Relaxed structures from a DFT study of Li on Hf's site in HfO2 (P21/c)

They can include metastable forms and reference structures, such as a clean host or a free molecule. Learned potentials proposed many of the starting structures, and made any amorphous part.

A periodic cell (Hf47LiO96, charge +2, net moment 3 μB), relaxed in HSE06:
144
Lattice="-4.2489 10.3633 -5.2169 4.2489 10.3633 5.2169 11.0918 -5.1816 -5.2374" pbc="T T T"
Hf 7.599 5.314 -8.905
O 6.137 6.504 -7.889
O 6.638 3.866 -7.725
O 6.654 9.02 -7.735
O 8.574 6.229 -7.273
O 8.477 0.909 -7.083
O 8.5 11.227 -7.083
O 3.351 6.025 -7.018
Hf 5.091 10.135 -6.764
Hf 5.06 4.965 -6.72
Hf 7.308 2.385 -6.302
Hf 2.213 7.512 -6.282
Hf 7.306 7.562 -6.333
O 8.984 -1.701 -6.049
O 3.901 3.445 -5.996
O 8.972 3.562 -6.003
O -1.182 8.646 -6.001
O 3.907 8.635 -6.023
O 9.008 8.678 -6.021
O 10.882 6.449 -5.357
O 5.741 11.623 -5.361
O 10.832 11.613 -5.363
O 5.745 1.261 -5.336
O 10.836 1.307 -5.349
O 0.626 6.416 -5.312
O 5.745 6.436 -5.32
O 0.672 11.644 -5.342
O 10.814 -3.98 -5.211
O 6.202 3.92 -5.104
O 1.129 9.102 -5.092
O 6.224 9.098 -5.127
O -1.88 11.617 -4.804
O 8.069 1.714 -4.452
O 8.102 6.821 -4.509
O 8.051 12.053 -4.468
O 2.945 6.873 -4.403
O 2.947 12.098 -4.422
Hf 9.789 -2.402 -4.174
Hf 4.657 7.973 -4.155
Hf 9.766 7.978 -4.159
Hf 9.707 13.183 -4.18
Hf 4.633 2.778 -4.124
Hf 9.776 2.835 -4.146
Hf -0.478 7.982 -4.114
Hf -0.321 13.192 -4.104
Hf 4.677 13.17 -4.146
Hf 6.904 0.217 -3.718
Hf 11.952 0.205 -3.738
Hf 1.725 5.365 -3.676
Hf 6.886 5.383 -3.712
Hf 12.013 5.394 -3.698
Hf 1.791 10.59 -3.685
Hf 6.872 10.565 -3.719
Hf 11.864 10.64 -3.726
Hf 6.864 15.772 -3.713
O 8.588 -0.876 -3.425
O 8.574 4.288 -3.384
O -1.699 9.437 -3.39
O 8.57 9.441 -3.389
O 3.476 9.485 -3.425
O 3.477 14.666 -3.409
O 8.576 14.669 -3.406
O 3.44 4.254 -3.348
O 5.284 1.311 -2.705
O 10.424 1.338 -2.748
O 5.298 6.491 -2.725
O 10.436 6.52 -2.731
O 0.184 6.552 -2.702
O 0.215 11.716 -2.738
O 5.315 11.681 -2.749
O 10.379 11.727 -2.741
O 5.304 16.885 -2.718
O 0.479 3.958 -2.628
O 5.804 -1.349 -2.48
O 5.781 3.841 -2.497
O 10.91 3.86 -2.521
O 5.787 9.006 -2.52
O 10.905 9.05 -2.513
O 0.653 9.069 -2.5
O 0.69 14.218 -2.507
O 5.789 14.199 -2.515
O 7.621 0.875 -1.828
O 2.483 6.016 -1.779
O 7.638 6.098 -1.838
O 12.767 6.074 -1.822
O 2.514 11.25 -1.805
O 7.624 11.243 -1.833
O 2.52 16.426 -1.826
Hf 4.247 5.033 -1.561
Hf 4.212 10.13 -1.567
Hf 4.367 -0.27 -1.461
Hf 9.348 4.981 -1.532
Hf -0.905 10.175 -1.549
Hf 9.322 10.15 -1.522
Hf -0.903 15.325 -1.537
Hf 4.234 15.321 -1.526
Hf -0.901 4.988 -1.449
Li 1.01 2.687 -1.184
Hf 6.49 2.385 -1.109
Hf 11.568 2.375 -1.129
Hf 1.311 7.578 -1.091
Hf 6.457 7.563 -1.099
Hf 11.548 7.553 -1.093
Hf 6.453 12.739 -1.109
Hf 1.355 12.757 -1.053
Hf 1.336 17.912 -1.096
O 2.385 0.804 -0.812
O 8.16 3.495 -0.797
O 13.276 3.486 -0.837
O 3.041 8.631 -0.819
O 2.92 3.474 -0.732
O 8.106 8.724 -0.724
O 3.055 13.854 -0.746
O 4.874 11.607 -0.163
O 4.897 6.453 -0.124
O 9.949 6.467 -0.108
O 5.329 3.936 0.096
O 10.483 3.938 0.087
O 0.156 3.996 0.124
O 0.245 9.117 0.108
O 5.326 9.101 0.072
O 10.447 9.111 0.117
O 0.228 14.301 0.107
O 5.395 14.256 0.087
O 0.248 19.408 0.107
O 2.069 6.879 0.79
O 7.183 6.942 0.812
O 12.277 6.907 0.789
O 7.159 12.042 0.848
O 2.095 12.107 0.833
O 2.099 17.174 0.78
Hf 3.752 7.97 1.086
Hf 8.892 8.018 1.112
Hf 3.892 13.076 1.085
Hf 5.94 10.497 1.407
Hf 6.043 5.426 1.525
O 2.573 4.177 1.741
O 2.643 9.505 1.802
O 2.465 14.545 1.829
O 7.678 9.579 1.964
O 4.439 6.501 2.486
O 4.57 11.613 2.454
O 4.966 9.018 2.712
Hf 3.426 10.211 3.718

A periodic cell (Hf47LiO96, charge -3), relaxed in HSE06:
144
Lattice="-4.2489 10.3633 -5.2169 4.2489 10.3633 5.2169 11.0918 -5.1816 -5.2374" pbc="T T T"
Hf 7.731 5.442 -8.966
O 6.166 6.529 -7.906
O 6.638 3.833 -7.729
O 6.662 9.028 -7.711
O 8.487 0.865 -7.041
O 3.36 6.047 -7.023
O 8.453 6.021 -6.999
O 8.479 11.241 -7.028
Hf 5.095 4.97 -6.755
Hf 5.087 10.14 -6.77
Hf 7.314 2.362 -6.327
Hf 7.298 7.55 -6.315
Hf 2.18 7.563 -6.299
O 8.995 -1.728 -6.046
O 3.925 3.454 -6.043
O 9.02 3.458 -6.041
O -1.184 8.598 -6.035
O 3.906 8.645 -6.029
O 9.019 8.637 -6.041
O 10.85 1.308 -5.373
O 10.832 6.451 -5.356
O 5.758 11.622 -5.357
O 10.848 11.618 -5.351
O 5.742 1.254 -5.348
O 0.623 6.417 -5.333
O 5.729 6.436 -5.326
O 0.643 11.61 -5.333
O 10.703 -4.008 -5.238
O 6.224 3.93 -5.117
O 1.108 9.097 -5.093
O 6.211 9.106 -5.111
O 8.045 1.724 -4.426
O 2.925 6.917 -4.417
O 8.037 6.916 -4.411
O 2.958 12.071 -4.431
O 8.053 12.099 -4.421
O -2.174 12.065 -4.309
Hf 9.821 -2.393 -4.195
Hf 9.77 2.806 -4.162
Hf 9.767 7.984 -4.152
Hf -0.549 13.163 -4.194
Hf 4.663 13.17 -4.156
Hf 9.783 13.189 -4.16
Hf 4.652 2.811 -4.141
Hf -0.461 7.99 -4.131
Hf 4.635 7.989 -4.135
Hf 6.881 0.201 -3.694
Hf 11.97 0.217 -3.736
Hf 1.733 5.358 -3.683
Hf 6.863 5.402 -3.698
Hf 12 5.398 -3.711
Hf 1.751 10.587 -3.7
Hf 6.875 10.583 -3.718
Hf 11.994 10.573 -3.702
Hf 6.88 15.775 -3.705
O 8.589 -0.875 -3.419
O 3.501 4.336 -3.444
O 8.59 4.321 -3.436
O -1.638 9.476 -3.41
O 3.48 9.499 -3.411
O 8.591 9.501 -3.439
O 3.49 14.669 -3.424
O 8.592 14.686 -3.426
O 10.419 1.335 -2.75
O 5.317 11.701 -2.751
O 5.314 1.341 -2.734
O 0.188 6.542 -2.724
O 5.325 6.546 -2.729
O 10.408 6.511 -2.743
O 0.207 11.688 -2.716
O 10.415 11.692 -2.74
O 5.302 16.878 -2.728
O 0.623 3.913 -2.602
O 5.793 -1.339 -2.51
O 5.797 3.849 -2.513
O 10.891 3.84 -2.516
O 0.684 9.04 -2.495
O 5.792 9.046 -2.497
O 10.879 9.02 -2.51
O 0.667 14.216 -2.496
O 5.794 14.207 -2.521
O 2.494 0.806 -1.827
O 7.622 0.873 -1.816
O 7.61 6.044 -1.806
O 12.705 6.04 -1.817
O 2.503 6.065 -1.818
O 7.618 11.227 -1.826
O 2.52 11.252 -1.817
O 2.503 16.399 -1.812
Hf 4.156 -0.188 -1.548
Hf -0.846 4.911 -1.526
Hf 4.204 4.938 -1.513
Hf 9.333 4.965 -1.544
Hf 9.331 10.146 -1.538
Hf -0.902 10.158 -1.535
Hf 4.23 10.156 -1.519
Hf -0.896 15.326 -1.53
Hf 4.221 15.316 -1.53
Hf 6.428 2.38 -1.087
Hf 11.584 2.391 -1.105
Hf 1.327 7.559 -1.098
Hf 6.426 7.56 -1.083
Hf 11.554 7.552 -1.096
Hf 1.324 12.742 -1.094
Hf 6.445 12.741 -1.103
Hf 1.325 17.915 -1.091
Li 1.576 2.392 -1.042
O 8.176 3.447 -0.828
O 3.136 3.484 -0.792
O 13.287 3.481 -0.812
O 8.16 8.63 -0.829
O 3.043 8.662 -0.803
O 3.04 13.831 -0.801
O 4.891 11.64 -0.157
O 4.867 6.435 -0.111
O 9.972 6.431 -0.13
O 5.444 3.928 0.11
O 10.477 3.934 0.095
O 0.233 9.128 0.107
O 5.348 9.11 0.113
O 10.456 9.11 0.097
O 0.229 14.29 0.112
O 5.376 14.276 0.067
O 0.286 19.442 0.109
O 0.143 4.026 0.155
O 2.071 6.901 0.789
O 7.182 6.895 0.796
O 12.258 6.933 0.804
O 2.048 12.081 0.788
O 7.195 12.093 0.779
O 2.078 17.242 0.798
Hf 3.784 8.003 1.094
Hf 8.901 7.988 1.079
Hf 3.81 13.157 1.115
Hf 6 5.381 1.515
Hf 6.003 10.628 1.583
O 2.604 4.338 1.813
O 2.573 9.455 1.814
O 7.735 9.479 1.769
O 2.545 14.617 1.82
O 4.317 11.595 2.374
O 4.438 6.51 2.494
O 4.921 9.005 2.719
Hf 3.412 10.226 3.707

A periodic cell (Hf47LiO96, charge -2, net moment 1 μB), relaxed in HSE06:
144
Lattice="-4.2489 10.3633 -5.2169 4.2489 10.3633 5.2169 11.0918 -5.1816 -5.2374" pbc="T T T"
Hf 7.761 5.392 -8.932
O 6.158 6.505 -7.948
O 6.669 3.833 -7.723
O 6.662 9.021 -7.739
O 8.478 0.845 -7.028
O 8.474 6.048 -7.04
O 3.387 6.102 -7.023
O 8.48 11.226 -7.035
Hf 5.161 4.928 -6.751
Hf 5.067 10.117 -6.74
Hf 7.321 2.345 -6.302
Hf 7.301 7.57 -6.306
Li 2.298 7.778 -6.17
O 9.035 -1.741 -6.036
O 3.885 3.529 -6.023
O 9.026 3.453 -6.039
O -1.237 8.644 -6.025
O 3.999 8.648 -6.029
O 9.042 8.632 -6.05
O 10.857 -3.924 -5.35
O 10.867 6.441 -5.362
O 10.833 11.618 -5.355
O 0.621 11.662 -5.355
O 5.733 1.243 -5.342
O 10.844 1.252 -5.335
O 5.765 6.41 -5.342
O 5.731 11.614 -5.337
O 0.482 6.364 -5.235
O 6.227 3.908 -5.119
O 6.299 9.104 -5.112
O 1.025 9.188 -5.077
O 8.042 1.725 -4.423
O 8.07 6.896 -4.433
O -2.178 12.088 -4.414
O 2.932 12.078 -4.437
O 8.043 12.077 -4.436
O 2.946 6.861 -4.345
Hf -0.411 7.966 -4.178
Hf 4.562 7.976 -4.204
Hf 9.777 7.99 -4.16
Hf 9.767 -2.372 -4.141
Hf 4.648 2.815 -4.13
Hf 9.758 2.8 -4.144
Hf -0.452 13.173 -4.146
Hf 4.631 13.172 -4.135
Hf 9.75 13.17 -4.15
Hf 6.845 0.173 -3.683
Hf 11.982 0.217 -3.71
Hf 1.749 5.439 -3.731
Hf 6.868 5.413 -3.7
Hf 11.988 5.401 -3.722
Hf 1.738 10.575 -3.72
Hf 6.862 10.563 -3.707
Hf 11.993 10.589 -3.717
Hf 6.818 15.762 -3.736
O 8.613 -0.848 -3.45
O 3.466 4.284 -3.399
O 8.589 4.314 -3.428
O -1.638 9.491 -3.408
O 3.467 9.509 -3.415
O 8.601 9.492 -3.427
O 3.447 14.637 -3.41
O 8.587 14.667 -3.406
O 5.22 16.76 -2.861
O 10.43 6.519 -2.758
O 5.298 1.364 -2.731
O 10.439 1.353 -2.739
O 0.186 6.524 -2.677
O 5.321 6.514 -2.724
O 0.189 11.697 -2.734
O 5.303 11.708 -2.727
O 10.423 11.697 -2.737
O 5.734 -1.274 -2.593
O 0.661 3.831 -2.498
O 5.798 3.861 -2.512
O 10.901 3.855 -2.509
O 0.68 9.027 -2.484
O 5.784 9.047 -2.497
O 10.906 9.022 -2.521
O 0.67 14.205 -2.504
O 5.816 14.219 -2.502
O 2.511 0.875 -1.819
O 7.611 0.874 -1.821
O 2.481 6.032 -1.775
O 12.725 6.047 -1.818
O 7.634 6.073 -1.829
O 2.503 11.242 -1.805
O 7.631 11.253 -1.826
O 2.486 16.415 -1.81
Hf 4.258 -0.266 -1.53
Hf -0.877 4.959 -1.522
Hf 4.21 4.978 -1.539
Hf 9.333 4.966 -1.549
Hf -0.892 10.141 -1.536
Hf 4.214 10.143 -1.535
Hf 9.331 10.138 -1.537
Hf -0.887 15.329 -1.531
Hf 4.266 15.408 -1.515
Hf 1.337 2.367 -1.098
Hf 6.434 2.375 -1.108
Hf 11.542 2.362 -1.102
Hf 1.319 7.552 -1.084
Hf 6.437 7.567 -1.097
Hf 11.556 7.566 -1.109
Hf 6.431 12.741 -1.097
Hf 1.355 12.75 -1.092
Hf 1.324 17.919 -1.081
O 3.041 3.465 -0.803
O 8.156 3.471 -0.816
O 13.259 3.462 -0.821
O 3.038 8.643 -0.805
O 8.156 8.655 -0.802
O 3.059 13.844 -0.801
O 10.013 6.438 -0.17
O 4.86 6.452 -0.123
O 4.877 11.621 -0.123
O 0.245 3.927 0.113
O 5.353 3.944 0.097
O 10.456 3.922 0.096
O 0.233 9.108 0.12
O 5.343 9.109 0.109
O 10.487 9.089 0.069
O 0.25 14.298 0.109
O 5.391 14.265 0.101
O 0.221 19.476 0.118
O 2.06 6.913 0.817
O 7.174 6.894 0.778
O 12.293 6.899 0.833
O 2.075 12.092 0.806
O 7.203 12.064 0.774
O 2.032 17.292 0.818
Hf 3.788 7.986 1.081
Hf 8.924 7.979 1.114
Hf 3.8 13.186 1.071
Hf 6.023 5.4 1.516
Hf 6.017 10.576 1.526
O 2.614 4.318 1.798
O 7.661 9.436 1.815
O 2.608 9.497 1.803
O 2.611 14.677 1.81
O 4.433 6.512 2.488
O 4.436 11.691 2.49
O 4.902 9.024 2.724
Hf 3.353 10.15 3.695

A periodic cell (Hf47LiO96, charge +1, net moment 2 μB), relaxed in HSE06:
144
Lattice="-4.2489 10.3633 -5.2169 4.2489 10.3633 5.2169 11.0918 -5.1816 -5.2374" pbc="T T T"
Hf 7.593 5.312 -8.906
O 6.133 6.499 -7.886
O 6.641 3.857 -7.728
O 6.651 9.018 -7.734
O 8.567 6.228 -7.27
O 8.483 0.903 -7.057
O 8.5 11.222 -7.092
O 3.35 6.02 -7.021
Hf 5.09 10.133 -6.764
Hf 5.057 4.956 -6.725
Hf 7.306 2.37 -6.314
Hf 2.207 7.509 -6.285
Hf 7.302 7.56 -6.332
O 8.983 -1.714 -6.027
O 3.887 3.448 -5.991
O 8.971 3.554 -6.014
O 3.904 8.632 -6.027
O -1.18 8.653 -6.015
O 9.001 8.683 -6.019
O 10.836 1.296 -5.365
O 10.86 6.44 -5.364
O 5.741 11.624 -5.363
O 10.849 11.592 -5.368
O 5.738 1.262 -5.337
O 0.621 6.423 -5.32
O 5.742 6.434 -5.322
O 0.669 11.647 -5.347
O 10.805 -3.99 -5.204
O 6.199 3.921 -5.11
O 1.13 9.106 -5.101
O 6.217 9.098 -5.126
O -1.888 11.627 -4.81
O 8.096 6.824 -4.508
O 8.056 12.041 -4.471
O 8.058 1.72 -4.445
O 2.945 6.871 -4.41
O 2.944 12.101 -4.423
Hf 9.786 -2.398 -4.179
Hf 9.778 2.822 -4.157
Hf 4.65 7.97 -4.156
Hf 9.768 7.982 -4.156
Hf 9.73 13.148 -4.176
Hf 4.632 2.781 -4.129
Hf -0.483 7.983 -4.122
Hf -0.314 13.196 -4.104
Hf 4.675 13.173 -4.147
Hf 11.945 0.198 -3.755
Hf 6.903 0.217 -3.72
Hf 1.72 5.353 -3.668
Hf 6.888 5.381 -3.716
Hf 12.01 5.393 -3.709
Hf 1.79 10.586 -3.691
Hf 6.866 10.567 -3.716
Hf 11.981 10.572 -3.707
Hf 6.868 15.765 -3.713
O 8.58 -0.879 -3.417
O 3.459 4.266 -3.353
O 8.578 4.289 -3.394
O 8.551 9.436 -3.391
O -1.691 9.46 -3.402
O 3.475 9.485 -3.43
O 8.578 14.648 -3.405
O 3.48 14.678 -3.42
O 10.421 1.328 -2.755
O 5.307 11.684 -2.752
O 5.286 1.316 -2.709
O 5.305 6.495 -2.728
O 10.432 6.509 -2.739
O 0.2 6.553 -2.715
O 0.212 11.716 -2.742
O 10.402 11.703 -2.74
O 5.305 16.886 -2.723
O 0.592 3.925 -2.575
O 5.797 -1.347 -2.484
O 5.789 3.841 -2.499
O 10.904 3.846 -2.522
O 5.78 9.009 -2.515
O 10.874 9.031 -2.505
O 0.65 9.067 -2.504
O 0.688 14.223 -2.51
O 5.783 14.197 -2.51
O 7.618 0.871 -1.824
O 2.502 6.031 -1.783
O 7.637 6.094 -1.837
O 12.757 6.069 -1.826
O 2.507 11.238 -1.821
O 7.617 11.251 -1.834
O 2.513 16.425 -1.821
Hf 4.254 5.038 -1.563
Hf 4.207 10.135 -1.558
Hf -0.909 10.172 -1.552
Hf 4.358 -0.266 -1.472
Hf -0.896 4.941 -1.521
Hf 9.353 4.98 -1.538
Hf 9.328 10.157 -1.536
Hf -0.899 15.326 -1.528
Hf 4.226 15.321 -1.523
Li 1.051 2.71 -1.174
Hf 6.49 2.385 -1.112
Hf 11.576 2.369 -1.132
Hf 1.304 7.568 -1.096
Hf 6.46 7.569 -1.099
Hf 11.549 7.554 -1.096
Hf 1.353 12.743 -1.053
Hf 6.43 12.736 -1.097
Hf 1.327 17.916 -1.09
O 2.379 0.815 -0.818
O 8.164 3.49 -0.803
O 13.279 3.473 -0.833
O 3.033 8.636 -0.815
O 3.048 13.839 -0.78
O 2.942 3.481 -0.725
O 8.108 8.724 -0.729
O 4.867 11.609 -0.165
O 4.902 6.454 -0.126
O 9.947 6.466 -0.113
O 5.342 3.939 0.097
O 10.483 3.936 0.088
O 0.157 3.982 0.126
O 0.242 9.111 0.103
O 5.321 9.102 0.078
O 10.445 9.115 0.118
O 0.231 14.275 0.106
O 5.368 14.268 0.093
O 0.243 19.408 0.106
O 2.071 6.868 0.782
O 7.181 6.949 0.815
O 12.273 6.898 0.792
O 2.092 12.065 0.798
O 2.075 17.245 0.784
O 7.151 12.055 0.857
Hf 3.746 7.973 1.086
Hf 8.887 8.027 1.11
Hf 3.816 13.172 1.129
Hf 5.905 10.529 1.407
Hf 6.041 5.43 1.526
O 2.57 4.17 1.733
O 2.625 9.484 1.813
O 2.539 14.623 1.822
O 7.667 9.595 1.953
O 4.522 11.62 2.45
O 4.436 6.504 2.48
O 4.958 9.027 2.714
Hf 3.419 10.214 3.716

A periodic cell (Hf47LiO96, charge +1, net moment 2 μB), relaxed in HSE06:
144
Lattice="-4.2489 10.3633 -5.2169 4.2489 10.3633 5.2169 11.0918 -5.1816 -5.2374" pbc="T T T"
Hf 7.599 5.322 -8.896
O 6.135 6.51 -7.881
O 6.645 3.861 -7.737
O 6.645 9.029 -7.726
O 8.559 6.23 -7.257
O 8.486 0.901 -7.062
O 8.503 11.241 -7.075
O 3.353 6.02 -7.03
Hf 5.082 10.139 -6.763
Hf 5.058 4.958 -6.733
Hf 7.307 2.375 -6.318
Hf 2.212 7.518 -6.294
Hf 7.289 7.563 -6.323
O 8.984 -1.698 -6.015
O 3.899 3.441 -6.009
O 8.973 3.554 -6.026
O 3.903 8.645 -6.028
O -1.19 8.658 -6.019
O 8.977 8.698 -5.988
O 10.856 1.313 -5.366
O 10.841 6.467 -5.362
O 5.752 11.627 -5.367
O 10.851 11.605 -5.367
O 5.739 1.266 -5.34
O 0.624 6.427 -5.323
O 5.735 6.432 -5.329
O 0.695 11.621 -5.343
O 10.784 -3.989 -5.177
O 6.202 3.922 -5.117
O 1.123 9.097 -5.105
O 6.211 9.103 -5.118
O -1.911 11.655 -4.832
O 8.062 1.72 -4.455
O 8.081 6.836 -4.493
O 8.061 12.073 -4.481
O 2.945 6.884 -4.433
O 2.977 12.076 -4.438
Hf 9.79 -2.378 -4.171
Hf 9.769 2.827 -4.167
Hf 9.738 8.013 -4.154
Hf 9.75 13.144 -4.188
Hf -0.346 13.246 -4.189
Hf 4.683 13.168 -4.153
Hf 4.629 2.793 -4.126
Hf -0.482 7.987 -4.125
Hf 4.652 7.97 -4.145
Hf 6.896 0.225 -3.72
Hf 11.968 0.198 -3.731
Hf 1.727 5.38 -3.682
Hf 6.868 5.384 -3.71
Hf 11.895 5.456 -3.724
Hf 1.778 10.6 -3.699
Hf 6.865 10.582 -3.721
Hf 11.984 10.573 -3.707
Hf 6.873 15.768 -3.719
O 8.577 -0.873 -3.415
O 3.469 4.312 -3.413
O 8.581 4.296 -3.397
O -1.691 9.467 -3.406
O 3.453 9.457 -3.4
O 8.548 9.464 -3.388
O 3.506 14.669 -3.405
O 8.598 14.662 -3.442
O 10.428 1.344 -2.757
O 0.202 11.721 -2.757
O 5.31 11.69 -2.758
O 5.284 1.313 -2.714
O 5.332 6.523 -2.735
O 10.407 6.532 -2.738
O 0.183 6.556 -2.718
O 10.404 11.716 -2.749
O 5.305 16.887 -2.726
O 0.606 3.93 -2.579
O 5.793 -1.342 -2.489
O 5.786 3.838 -2.507
O 10.911 3.867 -2.533
O 5.782 9.033 -2.512
O 10.869 9.043 -2.5
O 0.651 9.067 -2.502
O 0.698 14.227 -2.507
O 5.802 14.201 -2.511
O 12.757 6.091 -1.851
O 7.624 0.884 -1.838
O 2.509 6.097 -1.819
O 7.642 6.084 -1.828
O 2.518 11.268 -1.847
O 7.617 11.257 -1.835
O 2.531 16.426 -1.81
Hf 4.205 10.148 -1.565
Hf -0.909 10.184 -1.569
Hf 4.357 -0.261 -1.471
Hf -0.886 4.945 -1.522
Hf 4.191 4.947 -1.54
Hf 9.34 4.974 -1.53
Hf 9.324 10.163 -1.527
Hf -0.904 15.305 -1.529
Hf 4.238 15.317 -1.515
Hf 6.481 2.387 -1.11
Hf 11.568 2.376 -1.146
Li 1.347 3.015 -1.108
Hf 1.304 7.579 -1.094
Hf 6.456 7.555 -1.121
Hf 11.554 7.57 -1.084
Hf 1.343 12.746 -1.083
Hf 6.437 12.743 -1.101
Hf 1.33 17.913 -1.095
O 13.295 3.496 -0.924
O 2.355 0.793 -0.82
O 8.174 3.481 -0.807
O 3.038 13.84 -0.766
O 3.123 3.49 -0.742
O 3.002 8.714 -0.722
O 8.111 8.715 -0.743
O 4.878 11.606 -0.176
O 4.883 6.443 -0.124
O 9.953 6.465 -0.114
O 5.444 3.936 0.131
O 10.492 3.937 0.081
O 0.169 3.999 0.136
O 0.224 9.144 0.103
O 5.334 9.089 0.069
O 10.44 9.117 0.121
O 0.23 14.274 0.112
O 5.363 14.269 0.09
O 0.247 19.423 0.097
O 2.097 6.873 0.793
O 7.172 6.945 0.807
O 12.277 6.91 0.791
O 2.117 11.984 0.774
O 2.076 17.243 0.78
O 7.147 12.063 0.862
Hf 3.833 7.874 1.055
Hf 8.88 8.022 1.106
Hf 3.818 13.171 1.125
Hf 5.914 10.522 1.392
Hf 6.068 5.401 1.538
O 2.562 4.18 1.83
O 2.531 14.596 1.832
O 2.54 9.419 1.854
O 7.662 9.588 1.947
O 4.476 11.573 2.406
O 4.457 6.482 2.489
O 4.917 9.017 2.685
Hf 3.452 10.284 3.756

A periodic cell (Hf47LiO96, net moment 1 μB), relaxed in HSE06:
144
Lattice="-4.2489 10.3633 -5.2169 4.2489 10.3633 5.2169 11.0918 -5.1816 -5.2374" pbc="T T T"
Hf 7.589 5.315 -8.907
O 6.13 6.503 -7.879
O 6.64 3.858 -7.729
O 6.644 9.017 -7.726
O 8.555 6.224 -7.26
O 8.481 0.898 -7.054
O 8.498 11.241 -7.076
O 3.345 6.017 -7.015
Hf 5.087 10.137 -6.766
Hf 5.054 4.955 -6.723
Hf 7.305 2.371 -6.312
Hf 2.208 7.52 -6.291
Hf 7.294 7.558 -6.322
O 8.983 -1.71 -6.023
O 3.896 3.431 -6.007
O 8.973 3.554 -6.022
O -1.182 8.65 -6.021
O 3.907 8.635 -6.035
O 8.983 8.688 -5.987
O 10.836 1.298 -5.369
O 10.853 6.448 -5.37
O 5.747 11.624 -5.363
O 10.847 11.595 -5.357
O 5.737 1.262 -5.335
O 0.621 6.425 -5.326
O 5.734 6.432 -5.323
O 0.694 11.618 -5.343
O 10.766 -4.015 -5.182
O 6.197 3.921 -5.11
O 1.126 9.099 -5.105
O 6.212 9.099 -5.117
O -1.916 11.655 -4.825
O 8.087 6.823 -4.496
O 8.052 12.05 -4.459
O 8.059 1.723 -4.447
O 2.936 6.897 -4.422
O 2.965 12.09 -4.426
Hf 9.792 -2.397 -4.182
Hf 9.778 2.827 -4.161
Hf -0.352 13.247 -4.187
Hf 9.732 13.15 -4.176
Hf 4.624 2.79 -4.122
Hf -0.486 7.988 -4.125
Hf 4.648 7.972 -4.144
Hf 9.76 7.98 -4.149
Hf 4.675 13.176 -4.15
Hf 6.899 0.221 -3.718
Hf 11.96 0.196 -3.738
Hf 1.725 5.373 -3.685
Hf 6.866 5.384 -3.702
Hf 12.014 5.396 -3.714
Hf 1.774 10.601 -3.697
Hf 6.862 10.568 -3.712
Hf 11.977 10.573 -3.705
Hf 6.867 15.769 -3.712
O 8.58 -0.876 -3.421
O 3.474 4.316 -3.422
O 8.574 4.29 -3.395
O 8.549 9.44 -3.384
O -1.693 9.466 -3.409
O 3.468 9.487 -3.428
O 3.497 14.687 -3.418
O 8.58 14.658 -3.408
O 10.422 1.331 -2.757
O 0.199 11.728 -2.761
O 5.308 11.691 -2.753
O 5.285 1.314 -2.711
O 5.324 6.52 -2.734
O 10.434 6.507 -2.74
O 0.179 6.558 -2.722
O 10.401 11.703 -2.735
O 5.304 16.892 -2.727
O 0.605 3.938 -2.58
O 5.793 -1.341 -2.488
O 5.783 3.838 -2.5
O 10.905 3.847 -2.524
O 5.776 9.025 -2.506
O 10.871 9.03 -2.499
O 0.648 9.069 -2.508
O 0.688 14.241 -2.505
O 5.792 14.2 -2.509
O 7.619 0.875 -1.83
O 2.49 6.061 -1.821
O 7.64 6.088 -1.827
O 12.757 6.074 -1.828
O 2.501 11.249 -1.828
O 7.612 11.245 -1.825
O 2.518 16.426 -1.811
Hf 4.195 10.136 -1.56
Hf -0.906 10.184 -1.562
Hf 4.355 -0.261 -1.47
Hf -0.891 4.94 -1.521
Hf 4.187 4.952 -1.529
Hf 9.35 4.977 -1.542
Hf 9.321 10.153 -1.529
Hf -0.909 15.309 -1.526
Hf 4.226 15.319 -1.523
Hf 6.481 2.39 -1.107
Hf 11.575 2.377 -1.128
Li 1.339 2.988 -1.13
Hf 6.432 7.548 -1.104
Hf 1.302 7.563 -1.105
Hf 11.549 7.555 -1.094
Hf 6.428 12.738 -1.099
Hf 1.337 12.752 -1.075
Hf 1.321 17.912 -1.09
O 2.356 0.783 -0.809
O 8.177 3.477 -0.812
O 13.279 3.481 -0.826
O 3.023 8.646 -0.809
O 3.044 13.839 -0.783
O 3.123 3.476 -0.748
O 8.099 8.714 -0.736
O 4.866 11.607 -0.173
O 4.884 6.431 -0.121
O 9.948 6.467 -0.116
O 5.439 3.931 0.137
O 10.486 3.941 0.089
O 0.169 3.986 0.132
O 0.238 9.12 0.101
O 5.313 9.095 0.079
O 10.438 9.116 0.119
O 0.226 14.273 0.113
O 5.364 14.267 0.087
O 0.249 19.403 0.107
O 2.074 6.858 0.773
O 7.171 6.95 0.814
O 12.268 6.908 0.797
O 2.087 12.066 0.788
O 2.074 17.243 0.787
O 7.141 12.064 0.863
Hf 3.747 7.965 1.086
Hf 8.874 8.028 1.105
Hf 3.814 13.17 1.129
Hf 5.898 10.528 1.403
Hf 6.036 5.424 1.533
O 2.555 4.177 1.83
O 2.615 9.471 1.816
O 2.539 14.619 1.827
O 7.664 9.598 1.947
O 4.498 11.604 2.424
O 4.435 6.513 2.492
O 4.959 9.029 2.715
Hf 3.424 10.222 3.717
